Relaxed surfaces of InVO4 (P-1)

Miller indices refer to the conventional cell with roughly a = 7.0 Å, b = 8.4 Å, c = 9.6 Å, alpha = 96.7°, beta = 106.6°, gamma = 101.6°. A slab's termination, or an adsorbate's site, needn't be the most stable one. Unless it was free, the lattice is the bulk crystal's, which may come from another functional.

A (01-1) slab (12 In, 48 O and 12 V atoms), relaxed in RPBE:
72
Lattice="7.0933 0 0 -2.6754 11.4787 0 0 0 27.06" pbc="T T F"
O 0.341 5.289 7.316
O 3.282 10.131 7.451
O 4.333 1.02 7.556
O 2.307 3.319 7.61
O 3.349 6.029 7.608
O 0.183 1.122 7.811
In 5.488 5.691 7.957
V 1.887 4.878 8.064
O -1.624 7.816 8.051
V 5.795 0.252 8.153
In 2.291 1.159 8.172
In 3.281 8.203 8.177
O 1.162 8.128 8.354
O -0.437 10.435 8.45
V -0.302 8.817 8.869
O 5.375 4.358 9.518
O 1.729 4.926 9.733
O 5.595 0.076 9.832
O 2.433 1.659 10.273
O 3.604 8.046 10.282
O -0.451 8.636 10.577
V 5.398 4.221 11.24
O 5.669 2.616 11.676
In 5.652 0.443 11.915
V 2.068 1.386 11.889
O 3.938 4.81 11.862
O -0.37 5.305 11.867
V 3.179 8.187 11.899
O 0.733 0.367 12.004
In 1.814 4.926 11.95
O 1.764 7.105 12.159
O 2.72 9.753 12.231
In -0.427 7.429 12.27
O 3.526 0.626 12.652
O 1.707 2.929 12.702
O 4.616 7.713 12.871
O 5.835 0.465 14.189
O 1.651 5.25 14.358
O -0.169 7.552 14.408
In 3.784 0.749 14.79
O -2.038 9.904 14.829
O 1.594 1.073 14.901
In 1.544 3.252 15.11
In 4.799 7.735 15.145
O 2.625 7.811 15.056
O 3.728 2.873 15.193
O -0.58 3.368 15.198
V 1.29 6.792 15.171
V -2.497 11.47 15.161
O 4.782 5.562 15.384
V 5.053 3.958 15.82
O 1.133 11.021 16.483
O 6.846 0.132 16.778
O 0.925 6.519 16.787
O 4.856 8.102 17.228
O 1.628 3.253 17.327
O 5.076 3.821 17.542
V 0.984 10.839 18.191
O 1.119 9.221 18.61
O 2.196 0.05 18.706
In 1.067 7.019 18.888
V 4.656 7.927 18.907
In -2.598 11.454 18.883
O 4.982 0.362 19.009
V 1.47 3.3 18.996
In 4.963 2.487 19.103
O 3.175 7.057 19.249
O 1.051 4.86 19.45
O 0.008 2.149 19.452
O -0.975 7.159 19.504
O 4.493 9.526 19.609
O 3.016 2.889 19.744

A (01-1) slab with NH3 added as an adsorbate (3 H, 12 In, 1 N, 48 O and 12 V atoms), relaxed in RPBE with the first 51 atoms held:
76
Lattice="7.0933 0 0 -2.6754 11.4787 0 0 0 27.06" pbc="T T F"
O 0.341 5.289 6.066
O 3.282 10.131 6.201
O 4.333 1.02 6.306
O 2.307 3.319 6.36
O 3.349 6.029 6.358
O 0.183 1.122 6.561
In 5.488 5.691 6.707
V 1.887 4.878 6.814
O -1.624 7.816 6.801
V 5.795 0.252 6.903
In 2.291 1.159 6.922
In 3.281 8.203 6.927
O 1.162 8.128 7.104
O -0.437 10.435 7.2
V -0.302 8.817 7.619
O 5.375 4.358 8.268
O 1.729 4.926 8.483
O 5.595 0.076 8.582
O 2.433 1.659 9.023
O 3.604 8.046 9.032
O -0.451 8.636 9.327
V 5.398 4.221 9.99
O 5.669 2.616 10.426
V 2.068 1.386 10.639
O 3.938 4.81 10.612
O -0.37 5.305 10.617
V 3.179 8.187 10.649
In 5.652 0.443 10.665
In 1.814 4.926 10.7
O 0.733 0.367 10.754
O 1.764 7.105 10.909
In -0.427 7.429 11.02
O 2.72 9.753 10.981
O 3.527 0.626 11.402
O 1.707 2.929 11.452
O 4.616 7.713 11.621
O 5.835 0.465 12.939
O 1.651 5.25 13.108
O -0.169 7.552 13.158
In 3.784 0.749 13.54
O -2.038 9.904 13.579
O 1.594 1.073 13.651
O 2.625 7.811 13.806
O 3.728 2.873 13.943
In 1.544 3.252 13.86
O -0.58 3.368 13.948
V 1.29 6.792 13.921
In 4.799 7.735 13.895
V -2.497 11.47 13.911
O 4.782 5.562 14.134
V 5.053 3.958 14.57
O 1.146 11.074 15.274
O 6.848 0.124 15.527
O 0.933 6.537 15.545
O 1.607 3.341 16.047
O 4.855 8.103 15.991
O 5.065 3.802 16.281
V 1.026 10.882 16.982
O 1.233 9.254 17.385
O -0.47 11.471 17.502
In 0.069 0.027 17.626
In 1.123 7.057 17.627
V 1.421 3.346 17.716
V 4.682 7.968 17.672
O 4.98 0.465 17.808
In 4.97 2.624 17.991
O 3.241 7.033 18.066
O 0.061 2.156 18.176
O 0.993 4.922 18.25
O -0.934 7.235 18.283
O 4.472 9.563 18.354
O 2.896 2.864 18.461
H 4.547 5.058 19.247
H -0.916 4.795 19.282
N 5.264 4.355 19.457
H 5.191 4.122 20.449
